Relaxed point defects in GeO2 (Pnma)

Each is one defect in a periodic cell, named by the atoms that it adds and removes. Nearby atoms may have rearranged, and its site needn't be the most stable one. Unless it was free, the lattice is the bulk crystal's, which may come from another functional.

O in place of one Ge atom (Ge23O49, charge -1, atomic moments summing to 0.9 μB), loosely relaxed in r2SCAN:
72
Lattice="4.8497 3.7013 8.0971 4.8497 3.7013 -8.0971 -9.6995 3.7013 0" pbc="T T T"
O 2.159 4.568 -6.829
O 5.097 4.054 -6.605
O -0.218 4.641 -5.422
O 4.589 4.304 -5.329
Ge 2.744 4.584 -5.167
Ge -1.949 4.665 -5.087
O 2.365 2.75 -4.763
O 2.511 6.435 -4.819
O -2.281 6.52 -4.73
O 2.292 4.619 -3.365
O -2.429 4.656 -3.294
O -2.372 8.355 -3.284
Ge -2.807 6.517 -2.954
Ge 1.994 6.496 -3.027
Ge 1.935 2.76 -2.949
O 5.107 6.428 -2.802
O -4.555 6.512 -2.743
O 0.257 6.596 -2.695
O 0.204 2.765 -2.639
O 2.706 2.824 -1.356
O 2.691 6.471 -1.39
O -2.181 2.71 -1.319
O -2.152 6.537 -1.3
O 7.471 6.551 -1.325
Ge -5.264 2.808 -1.127
Ge -5.252 6.453 -1.096
Ge -0.41 6.466 -1.052
Ge 4.436 6.47 -1.143
Ge -0.488 10.271 -1.022
Ge -0.446 2.679 -0.945
O 0.083 0.882 -0.836
O -4.878 4.631 -0.769
O 4.832 4.643 -0.78
O -0.039 4.662 -0.751
O 4.827 8.307 -0.817
O -0.074 8.472 -0.592
O -4.804 2.728 0.66
O -4.793 6.518 0.689
O 0.059 6.504 0.719
O 4.843 6.485 0.682
O -0.102 2.82 0.797
O -0.29 10.198 0.936
Ge 5.267 4.633 1.023
Ge 5.26 8.324 0.99
Ge -4.698 4.619 1.143
Ge 0.34 4.557 1.072
O -2.868 4.617 1.248
Ge 0.382 8.27 1.178
O -6.617 4.632 1.289
O -2.69 8.369 1.316
O 2.09 4.662 1.357
O 2.117 8.418 1.404
O -0.405 4.747 2.683
O 4.588 4.65 2.68
O -0.324 8.282 2.806
Ge -2.164 4.645 2.864
O -4.768 4.617 3.005
Ge 2.846 4.635 2.951
Ge -2.086 8.31 2.994
Ge -6.558 4.645 3.063
O 2.543 2.759 3.319
O -2.519 6.499 3.302
O 2.54 6.516 3.34
O -2.479 4.616 4.707
O 2.338 4.633 4.725
O -2.532 8.315 4.8
Ge 2.009 2.783 5.093
Ge -2.915 6.441 5.111
Ge 2.034 6.494 5.126
O 0.282 6.504 5.332
O -4.657 6.437 5.406
O -2.161 6.42 6.722

O in place of one Ge atom (Ge23O49, charge -3, atomic moments summing to 0.9 μB), loosely relaxed in r2SCAN:
72
Lattice="4.8497 3.7013 8.0971 4.8497 3.7013 -8.0971 -9.6995 3.7013 0" pbc="T T T"
O 2.176 4.564 -6.791
O 5.567 4.613 -5.844
O -0.275 4.6 -5.433
Ge -2.026 4.619 -5.156
Ge 2.836 4.61 -5.154
O 2.514 2.771 -4.76
O 4.684 4.618 -4.832
O 2.495 6.445 -4.829
O -2.398 6.453 -4.824
O 2.325 4.625 -3.37
O -2.508 8.32 -3.386
O -2.438 4.634 -3.342
Ge 1.943 2.783 -2.966
Ge -2.819 6.489 -3.015
Ge 1.951 6.477 -3.042
O 0.215 6.432 -2.822
O 5.153 6.504 -2.776
O 0.218 2.858 -2.672
O -4.565 6.446 -2.748
O 2.722 2.815 -1.372
O -2.144 6.52 -1.377
O 2.714 6.466 -1.424
O -2.15 2.777 -1.313
O 7.526 6.427 -1.332
Ge -5.241 2.818 -1.111
Ge -5.24 6.427 -1.1
Ge -0.385 6.483 -1.111
Ge 4.454 6.474 -1.145
Ge -0.404 2.614 -0.955
Ge -0.428 10.31 -0.955
O 0.046 0.908 -0.887
O -4.834 4.623 -0.758
O 4.85 4.635 -0.79
O 0.074 4.713 -0.787
O 0.146 8.237 -0.812
O 4.834 8.312 -0.784
O -4.802 2.723 0.685
O -4.825 6.525 0.694
O 4.879 6.473 0.673
O -0.198 2.909 0.799
O -0.19 6.489 0.767
O -0.233 10.005 0.802
Ge 5.266 4.624 1.028
Ge 0.322 8.304 1.049
Ge 5.272 8.322 1.02
O -6.648 4.617 1.124
Ge 0.282 4.635 1.053
Ge -4.77 4.623 1.187
O -2.938 4.64 1.326
O 2.088 8.251 1.332
O 2.044 4.704 1.352
O -2.704 8.351 1.352
O -0.39 4.717 2.733
O 4.552 4.654 2.665
O -0.265 8.241 2.788
Ge -6.847 4.623 2.893
Ge -2.143 4.648 2.893
Ge 2.808 4.627 2.945
O -5.021 4.619 3.001
Ge -2.006 8.307 2.997
O 2.47 2.789 3.286
O -2.487 6.498 3.328
O 2.508 6.477 3.342
O -2.549 4.604 4.706
O 2.416 4.616 4.762
O -2.564 8.336 4.775
Ge 2.062 2.75 5.102
Ge -2.951 6.451 5.12
Ge 2.069 6.481 5.138
O -4.668 6.403 5.425
O 0.314 6.473 5.351
O -2.126 6.435 6.693

Ge in place of one O atom (Ge25O47, charge +2), loosely relaxed in r2SCAN:
72
Lattice="4.8497 3.7013 8.0971 4.8497 3.7013 -8.0971 -9.6995 3.7013 0" pbc="T T T"
O 2.205 4.654 -6.815
O -0.17 4.646 -5.434
Ge -2.262 8.337 -5.19
Ge -1.905 4.607 -5.111
Ge 2.691 4.644 -5.101
O 4.436 4.619 -5.135
O 2.305 2.775 -4.826
O -2.355 6.43 -4.788
O 2.328 6.484 -4.716
O -2.253 4.607 -3.277
O 2.209 4.598 -3.295
O -2.425 8.329 -3.335
Ge 1.831 2.782 -3.065
Ge -2.709 6.462 -2.983
Ge 1.887 6.478 -2.925
O -4.48 6.413 -2.819
O 5.175 6.514 -2.748
O 0.15 2.762 -2.592
O 0.164 6.502 -2.588
O 2.775 2.597 -1.461
O -2.22 6.486 -1.26
O 2.677 6.459 -1.343
O 7.532 6.527 -1.252
O -2.177 2.686 -1.22
Ge -5.1 6.552 -1.198
Ge 4.425 6.476 -1.15
Ge -0.444 2.737 -0.892
Ge -0.486 6.479 -0.927
Ge -0.438 10.186 -0.925
O -5 4.622 -0.787
O 4.785 4.64 -0.798
O 4.764 8.312 -0.781
O 0.23 0.915 -0.651
O -0.108 4.585 -0.575
O -0.09 8.353 -0.572
Ge -7.211 4.624 -0.436
O -4.72 2.772 0.612
O -4.685 6.477 0.594
O 4.926 6.472 0.646
O 0.04 6.47 0.836
O 0.119 2.711 0.881
O 0.118 10.225 0.867
Ge -4.416 4.623 1.024
Ge 5.319 4.64 1.003
Ge 5.315 8.309 1.002
Ge 0.436 4.628 1.189
Ge 0.432 8.318 1.2
O 2.187 4.63 1.349
O -2.637 8.339 1.26
O -2.696 4.583 1.354
O 2.183 8.309 1.369
Ge 0.535 0.908 1.476
O -5.389 4.659 2.485
O 4.66 4.565 2.652
O -0.282 4.595 2.812
O -0.308 8.345 2.815
Ge -2.063 8.333 2.942
Ge -2.026 4.597 3.007
Ge 2.926 4.612 2.977
O 2.422 2.813 3.319
O -2.448 6.462 3.278
O 2.595 6.466 3.332
O -2.648 8.322 4.717
O -2.526 4.648 4.811
O 2.568 4.621 4.803
Ge -2.973 6.457 5.028
Ge 2.201 6.459 5.142
Ge 2.08 2.79 5.151
O 0.427 6.491 5.295
O -4.654 6.444 5.491
O -2.053 6.655 6.636
Ge -0.237 6.399 6.905

Ge in place of one O atom (Ge25O47, charge +4), loosely relaxed in r2SCAN:
72
Lattice="4.8497 3.7013 8.0971 4.8497 3.7013 -8.0971 -9.6995 3.7013 0" pbc="T T T"
O 2.209 4.602 -6.828
O 4.556 4.433 -5.397
O -0.201 4.641 -5.435
Ge 2.799 4.578 -5.151
Ge -1.906 4.632 -5.028
O -2.316 6.456 -4.774
O 2.534 6.493 -4.807
O 2.364 2.758 -4.736
O -2.573 8.367 -3.452
O 2.251 4.64 -3.375
O -2.444 4.632 -3.26
Ge -2.961 6.515 -3.053
Ge 1.976 6.454 -3.052
Ge 1.889 2.797 -2.946
O -4.694 6.467 -2.804
O 5.07 6.627 -2.822
O 0.151 2.826 -2.629
O 0.252 6.649 -2.643
O 2.734 6.367 -1.387
O 7.351 6.449 -1.413
O -2.274 6.62 -1.39
O -2.237 2.714 -1.282
O 2.632 2.804 -1.332
Ge -0.594 6.282 -1.156
Ge 4.524 6.36 -1.169
Ge -5.188 2.891 -1.144
Ge -5.317 6.477 -1.129
Ge -0.664 10.378 -1.1
Ge -0.513 2.78 -0.992
O 4.895 4.588 -0.818
O -4.853 4.666 -0.781
O -0.108 0.922 -0.617
O -0.127 4.628 -0.609
Ge 2.276 8.303 -0.629
O 4.271 8.322 -0.628
O -0.024 6.79 0.477
O -0.083 9.86 0.519
O -4.601 2.764 0.586
O 5.099 6.48 0.57
O -4.791 6.487 0.668
O 0.076 2.783 0.782
Ge 5.402 4.594 0.977
Ge -4.326 4.663 1.014
Ge 5.307 8.326 1.022
Ge 0.449 0.989 1.141
Ge 0.475 4.581 1.135
O -7.532 4.485 1.284
O -2.59 4.68 1.294
O 2.197 4.79 1.286
O -2.564 8.294 1.314
Ge 0.251 8.317 1.373
O 2.054 8.325 1.457
O -5.052 4.569 2.639
O 4.702 4.684 2.617
O -0.242 4.839 2.709
Ge -6.786 4.61 2.912
Ge 2.97 4.659 2.91
Ge -1.992 4.66 2.977
O -0.363 8.289 2.987
Ge -2.15 8.329 3.052
O 2.497 2.798 3.165
O -2.517 6.466 3.341
O 2.583 6.498 3.342
O 2.517 4.599 4.715
O -2.454 4.619 4.812
O -2.722 8.313 4.81
Ge 1.955 2.8 4.947
Ge 2.061 6.443 5.109
Ge -2.966 6.479 5.11
O 0.313 6.323 5.35
O -4.666 6.202 5.538
O -2.127 6.556 6.729

Ge in place of one O atom (Ge25O47, charge +6), loosely relaxed in r2SCAN:
72
Lattice="4.8497 3.7013 8.0971 4.8497 3.7013 -8.0971 -9.6995 3.7013 0" pbc="T T T"
Ge 0.553 4.573 -6.944
O 2.294 4.517 -6.701
O 4.698 4.418 -5.412
O -0.289 4.574 -5.412
Ge 2.976 4.534 -5.061
Ge -1.998 4.632 -5.055
O -2.416 6.443 -4.827
O 2.674 6.445 -4.816
O 2.465 2.684 -4.599
O -2.689 8.375 -3.515
O -2.584 4.633 -3.306
O 2.507 4.631 -3.268
Ge 2.025 6.417 -3.115
Ge -3.014 6.521 -3.074
O 0.277 6.37 -2.892
Ge 1.949 2.801 -2.836
O 4.977 6.66 -2.781
O -4.727 6.399 -2.718
O 0.216 3.032 -2.607
O 7.266 6.461 -1.456
O -2.2 6.652 -1.465
O -2.262 2.821 -1.317
Ge -0.508 6.331 -1.344
O 2.663 6.558 -1.304
O 2.614 2.818 -1.201
Ge 8.935 6.823 -1.211
Ge 4.572 6.353 -1.095
Ge -5.274 2.791 -1.024
Ge -0.548 2.905 -1.022
Ge -5.332 6.44 -1.048
O -0.119 1.031 -0.764
O 4.822 4.59 -0.756
O -5.144 4.567 -0.635
O -0.135 4.824 -0.436
O 0.363 7.646 -0.363
Ge 2.335 8.138 -0.416
O 4.22 8.238 -0.446
O -0.161 10.123 0.483
O -4.512 2.677 0.63
O -4.558 6.453 0.631
O 5.274 6.451 0.598
O 0.034 2.763 0.751
Ge 0.425 0.914 1.026
Ge 5.549 4.568 0.984
Ge -4.341 4.596 1.063
Ge 0.568 4.42 1.225
O -7.543 4.502 1.196
Ge -0.012 8.514 1.224
O -2.601 4.604 1.305
O 2.257 4.814 1.279
O 1.922 8.388 1.326
O -2.368 8.303 1.373
O -5.133 4.578 2.643
O 4.777 4.654 2.605
O -0.226 4.916 2.697
Ge -6.879 4.619 2.856
Ge 3.033 4.682 2.919
O -0.278 8.191 2.906
Ge -1.968 4.628 2.952
O 2.425 2.841 3.127
Ge -2.07 8.262 3.197
O -2.538 6.451 3.349
O 2.494 6.505 3.308
O 2.508 4.624 4.721
O -2.531 4.577 4.751
Ge 1.86 2.814 4.896
O -2.619 8.204 4.987
Ge -3.056 6.38 5.107
Ge 1.952 6.464 5.097
O -4.756 6.155 5.514
O 0.205 6.259 5.453
O -2.32 6.114 6.867

Ge in place of one O atom (Ge25O47, charge -2), loosely relaxed in r2SCAN:
72
Lattice="4.8497 3.7013 8.0971 4.8497 3.7013 -8.0971 -9.6995 3.7013 0" pbc="T T T"
O 2.189 4.656 -6.862
O -0.069 4.638 -5.384
O 4.573 4.801 -5.273
Ge 2.824 4.64 -5.177
Ge -1.966 8.328 -5.074
Ge -1.784 4.641 -4.959
O 2.444 2.792 -4.864
O 2.322 6.448 -4.816
O -2.252 6.493 -4.67
O 2.365 4.589 -3.381
O -2.463 8.351 -3.269
O -2.442 4.623 -3.246
Ge 1.974 2.787 -3.045
Ge 1.779 6.388 -3.043
O 0.053 6.123 -2.884
Ge -2.846 6.481 -2.929
O -4.609 6.485 -2.77
O 5.078 6.465 -2.777
O 0.242 2.799 -2.718
O 2.658 6.311 -1.46
O 2.673 2.775 -1.385
O -2.116 2.716 -1.29
O -2.3 6.382 -1.252
O 7.425 6.649 -1.314
Ge 4.376 6.453 -1.152
Ge -5.287 6.474 -1.122
Ge -0.493 10.242 -1.07
Ge -0.36 2.77 -1.031
Ge -0.511 6.422 -1.016
Ge 0.86 8.322 -0.987
O -4.903 4.634 -0.766
O 4.822 4.613 -0.77
O 4.679 8.324 -0.773
O 0.045 0.944 -0.701
O -0.032 4.605 -0.665
O -4.82 2.772 0.646
O -4.816 6.473 0.682
O 4.892 6.475 0.65
O 0.08 2.769 0.766
O -0.205 10.314 0.95
Ge -4.426 4.622 1.026
Ge 5.312 4.623 1.016
O -0.229 6.344 0.983
Ge 5.287 8.325 0.995
Ge 0.386 0.909 1.157
Ge 0.343 4.637 1.188
O -2.691 4.606 1.308
O -2.65 8.32 1.284
Ge 0.474 8.348 1.284
O -7.55 4.584 1.405
O 2.111 4.686 1.416
O 2.258 8.314 1.601
O -5.083 4.62 2.683
O 4.636 4.606 2.658
O -0.312 4.426 2.857
Ge -1.971 8.341 2.939
O -0.215 8.351 2.934
Ge -2.058 4.596 2.984
Ge 2.905 4.625 2.996
O 2.527 2.767 3.337
O -2.368 6.489 3.292
O 2.753 6.476 3.449
O -2.707 4.62 4.699
O 2.296 4.618 4.736
O -2.518 8.378 4.698
Ge -3.037 6.549 5.022
Ge 1.981 2.794 5.121
Ge 2.079 6.463 5.162
O -4.766 6.806 5.169
O 0.328 6.477 5.355
O -2.162 6.637 6.595
Ge -0.457 6.494 6.941

Ge in place of one O atom (Ge25O47, charge +3, atomic moments summing to 0.8 μB), loosely relaxed in r2SCAN:
72
Lattice="4.8497 3.7013 8.0971 4.8497 3.7013 -8.0971 -9.6995 3.7013 0" pbc="T T T"
O 2.261 4.66 -6.772
O -0.188 4.675 -5.417
Ge -1.922 4.617 -5.111
O 4.596 4.625 -5.08
Ge 2.833 4.651 -5.085
Ge -2.056 8.327 -4.998
O 2.408 2.791 -4.831
O -2.374 6.477 -4.727
O 2.418 6.472 -4.707
O -2.351 4.611 -3.298
O 2.33 4.598 -3.276
O -2.428 8.323 -3.198
Ge 1.812 2.807 -3.116
Ge -2.786 6.439 -2.911
Ge 1.931 6.474 -2.926
O 0.115 2.938 -2.741
O -4.548 6.361 -2.691
O 5.117 6.481 -2.666
O 0.199 6.496 -2.611
O 2.64 2.575 -1.415
O -2.159 2.629 -1.288
O 2.622 6.491 -1.295
O 7.56 6.647 -1.266
O 0.416 0.91 -1.163
O -2.194 6.426 -1.229
Ge -5.229 6.544 -1.096
Ge 4.364 6.485 -1.067
Ge -0.422 2.714 -1.032
Ge -0.456 6.474 -0.959
Ge -0.405 10.21 -1.044
O 4.633 4.624 -0.695
O 4.685 8.329 -0.703
O -0.111 4.538 -0.595
Ge -7.467 4.611 -0.571
O -5.336 4.624 -0.617
O -0.127 8.392 -0.577
O -4.623 2.794 0.631
O -4.622 6.453 0.635
O 0.13 2.543 0.743
O 4.984 6.481 0.682
O 0.145 10.384 0.741
O 0.132 6.465 0.779
Ge -4.383 4.622 1.08
Ge 0.458 4.6 1.125
Ge 5.317 4.639 1.051
Ge 0.456 8.337 1.145
Ge 5.371 8.318 1.05
O 2.201 4.522 1.326
O -2.648 4.58 1.349
O -2.639 8.34 1.274
O 2.198 8.419 1.355
Ge 0.683 0.911 1.53
O -5.213 4.634 2.634
O 4.624 4.563 2.685
O -0.224 4.514 2.75
O -0.265 8.409 2.755
Ge -2.018 8.339 2.934
Ge -1.965 4.58 2.995
Ge 2.885 4.617 2.971
O -2.345 6.46 3.264
O 2.519 6.479 3.302
O 2.44 2.757 3.362
O 2.395 4.629 4.747
O -2.678 8.322 4.684
O -2.452 4.648 4.8
Ge -2.994 6.436 4.968
Ge 2.091 6.472 5.121
Ge 2.01 2.803 5.189
O -4.687 6.261 5.357
O 0.33 6.581 5.388
O -2.181 6.658 6.674
Ge -0.347 6.404 6.987

Ge in place of one O atom (Ge25O47, charge +1, atomic moments summing to 0.8 μB), loosely relaxed in r2SCAN:
72
Lattice="4.8497 3.7013 8.0971 4.8497 3.7013 -8.0971 -9.6995 3.7013 0" pbc="T T T"
O 2.167 4.682 -6.815
Ge 5.513 4.619 -6.377
O -0.194 4.567 -5.419
Ge -1.928 4.588 -5.07
Ge 2.678 4.652 -5.113
Ge -1.994 8.328 -5.107
O 4.422 4.644 -5.004
O 2.304 2.786 -4.854
O -2.241 6.409 -4.704
O 2.3 6.492 -4.742
O 2.188 4.609 -3.314
O -2.334 8.331 -3.261
O -2.333 4.577 -3.242
Ge 1.808 2.782 -3.093
Ge -2.715 6.47 -2.934
Ge 1.893 6.489 -2.941
O -4.485 6.459 -2.792
O 0.109 2.901 -2.688
O 5.219 6.508 -2.723
O 0.173 6.528 -2.591
O 2.724 2.57 -1.484
O 2.683 6.449 -1.356
O -2.187 2.646 -1.224
Ge -5.167 6.473 -1.175
O -2.208 6.472 -1.223
O 7.582 6.597 -1.243
O 0.362 0.917 -1.07
Ge -5.17 2.769 -1.146
Ge 4.43 6.476 -1.15
Ge -0.444 2.716 -0.979
Ge -0.38 10.222 -0.988
Ge -0.468 6.482 -0.925
O -4.784 4.617 -0.798
O 4.73 4.601 -0.793
O 4.701 8.346 -0.759
O -0.106 4.586 -0.614
O -0.098 8.362 -0.578
Ge -7.512 4.645 -0.368
O -4.805 6.461 0.647
O 4.943 6.47 0.624
O -4.817 2.784 0.677
O 0.097 2.668 0.788
O 0.074 6.467 0.829
O 0.127 10.282 0.803
Ge -4.376 4.621 1.041
Ge 5.261 4.622 0.994
Ge 5.271 8.319 1.01
Ge 0.423 4.587 1.144
O -2.691 8.296 1.24
Ge 0.422 8.356 1.176
O -2.634 4.589 1.305
O 2.174 4.581 1.35
O 2.168 8.363 1.401
O 4.633 4.643 2.656
O -5.068 4.655 2.685
O -0.266 4.535 2.781
O -0.342 8.391 2.777
Ge -2.099 8.333 2.909
Ge -2.014 4.588 2.981
Ge 2.899 4.63 2.986
O -2.405 6.447 3.265
O 2.494 6.468 3.326
O 2.539 2.82 3.365
O -2.731 8.318 4.65
O -2.446 4.639 4.807
O 2.531 4.643 4.808
Ge -2.956 6.443 5.011
Ge 2.126 2.784 5.172
Ge 2.114 6.45 5.159
O 0.346 6.441 5.324
O -4.647 6.273 5.416
O -2.118 6.694 6.649

Ge in place of one O atom (Ge25O47, charge +5, atomic moments summing to 0.8 μB), loosely relaxed in r2SCAN:
72
Lattice="4.8497 3.7013 8.0971 4.8497 3.7013 -8.0971 -9.6995 3.7013 0" pbc="T T T"
O 2.264 4.558 -6.754
O 4.643 4.446 -5.396
O -0.261 4.623 -5.442
Ge -1.969 4.613 -5.085
Ge 2.906 4.571 -5.091
O -2.417 6.431 -4.846
O 2.584 6.47 -4.796
O 2.411 2.746 -4.659
O -2.639 8.337 -3.486
O -2.578 4.609 -3.349
O 2.439 4.649 -3.289
Ge 1.966 6.433 -3.064
Ge -3.045 6.483 -3.107
Ge 1.935 2.82 -2.876
O -4.767 6.434 -2.777
O 0.222 6.408 -2.786
O 5.033 6.64 -2.793
O 0.2 3.003 -2.603
O -2.322 6.521 -1.461
O 7.333 6.414 -1.429
O -2.245 2.803 -1.321
Ge -0.623 6.279 -1.259
O 2.699 6.475 -1.315
O 2.621 2.81 -1.241
Ge -0.698 10.454 -1.159
Ge -5.181 2.87 -1.099
Ge 4.546 6.345 -1.126
Ge -5.324 6.464 -1.08
Ge -0.532 2.855 -1.007
O 4.87 4.587 -0.789
O -0.109 0.99 -0.728
O -4.959 4.634 -0.713
Ge 2.363 8.233 -0.529
O 4.266 8.283 -0.542
O -0.161 4.744 -0.439
O 0.099 7.462 -0.152
O -0.101 10.081 0.536
O -4.527 2.727 0.6
O 5.176 6.462 0.594
O -4.678 6.48 0.667
O 0.032 2.725 0.775
Ge 5.479 4.584 0.994
Ge 0.433 0.889 1.064
Ge -4.326 4.639 1.051
Ge 5.371 8.304 1.085
Ge 0.54 4.397 1.229
O -7.533 4.51 1.224
O -2.593 4.664 1.329
O 2.237 4.747 1.298
O 1.97 8.321 1.343
Ge 0.103 8.466 1.29
O -2.48 8.305 1.362
O -5.101 4.552 2.644
O 4.757 4.659 2.634
O -0.231 4.878 2.717
Ge -6.843 4.595 2.877
Ge 3.022 4.645 2.931
O -0.325 8.255 2.947
Ge -1.981 4.642 2.994
Ge -2.123 8.318 3.132
O 2.476 2.798 3.165
O 2.562 6.473 3.3
O -2.484 6.469 3.385
O 2.531 4.596 4.736
O -2.508 4.59 4.803
Ge 1.914 2.776 4.934
O -2.693 8.29 4.902
Ge -2.979 6.448 5.139
Ge 2.016 6.44 5.075
O 0.274 6.274 5.384
O -4.672 6.154 5.551
O -2.154 6.41 6.797

Ge in place of one O atom (Ge25O47, charge -1, atomic moments summing to 0.7 μB), loosely relaxed in r2SCAN:
72
Lattice="4.8497 3.7013 8.0971 4.8497 3.7013 -8.0971 -9.6995 3.7013 0" pbc="T T T"
O 2.206 4.646 -6.858
O -0.052 4.635 -5.361
O 4.597 4.737 -5.271
Ge 2.845 4.623 -5.178
Ge -1.968 8.328 -5.066
O 2.435 2.79 -4.855
Ge -1.766 4.635 -4.939
O 2.358 6.439 -4.828
O -2.238 6.487 -4.659
O 2.423 4.591 -3.36
O -2.468 8.347 -3.265
O -2.445 4.625 -3.23
Ge 1.802 6.367 -3.081
Ge 1.973 2.784 -3.041
O 0.082 6.061 -2.892
Ge -2.839 6.483 -2.918
O 0.239 2.8 -2.734
O -4.596 6.486 -2.726
O 5.073 6.455 -2.741
O 2.608 6.483 -1.46
O 2.638 2.771 -1.372
O -2.107 2.716 -1.284
O -2.223 6.414 -1.259
O 7.487 6.61 -1.321
Ge -0.449 6.312 -1.073
Ge -5.325 6.478 -1.105
Ge 4.346 6.476 -1.127
Ge -0.44 10.352 -1.132
Ge -0.353 2.77 -1.038
Ge 0.716 8.325 -1
O 4.702 8.326 -0.761
O 0.119 0.977 -0.714
O -4.997 4.62 -0.749
O 0.039 4.569 -0.665
O 4.717 4.633 -0.744
O -4.835 2.765 0.664
O -4.785 6.475 0.667
O 4.883 6.487 0.669
O 0.033 2.763 0.786
O -0.198 6.356 0.912
O -0.18 10.304 0.874
Ge -4.451 4.616 1.024
Ge 5.294 4.633 1.021
Ge 5.302 8.328 1.013
Ge 0.403 0.912 1.157
Ge 0.342 4.628 1.206
O -2.711 4.597 1.292
O -2.661 8.34 1.273
Ge 0.537 8.345 1.29
O -7.54 4.578 1.405
O 2.102 4.685 1.439
O 2.298 8.314 1.595
O -5.087 4.639 2.688
O 4.63 4.597 2.667
O -0.344 4.479 2.861
Ge -1.969 8.353 2.919
O -0.209 8.359 2.898
Ge -2.098 4.603 2.967
Ge 2.902 4.623 3.018
O 2.512 2.766 3.348
O -2.368 6.496 3.269
O 2.735 6.478 3.462
O -2.818 4.623 4.666
O -2.457 8.372 4.708
O 2.286 4.616 4.758
Ge -3.023 6.572 4.987
Ge 1.971 2.787 5.132
Ge 2.059 6.465 5.177
O -4.748 6.87 5.153
O 0.308 6.492 5.377
O -2.213 6.478 6.598
Ge -0.486 6.476 6.959
